Relaxed crystal structures

Ag2HgSiSeS3 (Cm), relaxed in HSE06:
{"group": "Cm", "cell": {"a": 8.016, "b": 7.921, "c": 7.097, "beta": 123.84}, "sites": [["Ag", "4b", 0, 0.2324, 0], ["Hg", "2a", 0.4857, 0, 0.4947], ["Si", "2a", 0.9769, 0, 0.4807], ["Se", "2a", 0.3201, 0, 0.7276], ["S", "2a", 0.8729, 0, 0.7], ["S", "4b", 0.3777, 0.2836, 0.2645]]}

Ag2HgSiSe4 (I-42m), relaxed in HSE06:
{"group": "I-42m", "cell": {"a": 5.852, "c": 12.154}, "sites": [["Ag", "4d", 0, 0.5, 0.25], ["Hg", "2a", 0, 0, 0], ["Si", "2b", 0, 0, 0.5], ["Se", "8i", 0.2198, 0.2198, 0.3854]]}

Ag2HgSiSe4 (Pmn21), relaxed in HSE06:
{"group": "Pmn2_1", "cell": {"a": 8.121, "b": 7.38, "c": 6.944}, "sites": [["Ag", "4b", 0.2571, 0.3249, 0], ["Hg", "2a", 0, 0.8634, -0.0201], ["Si", "2a", 0, 0.1726, 0.482], ["Se", "4b", 0.2275, 0.3293, 0.3783], ["Se", "2a", 0, 0.1839, 0.8113], ["Se", "2a", 0, 0.8838, 0.3681]]}

Ag2HgSiSe3S (Pmn21), relaxed in HSE06:
{"group": "Pmn2_1", "cell": {"a": 8.066, "b": 7.342, "c": 6.803}, "sites": [["Ag", "4b", 0.2437, 0.3205, 0], ["Hg", "2a", 0, 0.8634, 0.9889], ["Si", "2a", 0, 0.1732, 0.5012], ["Se", "4b", 0.2274, 0.3289, 0.3881], ["S", "2a", 0, 0.1748, 0.8148], ["Se", "2a", 0, 0.8832, 0.3826]]}
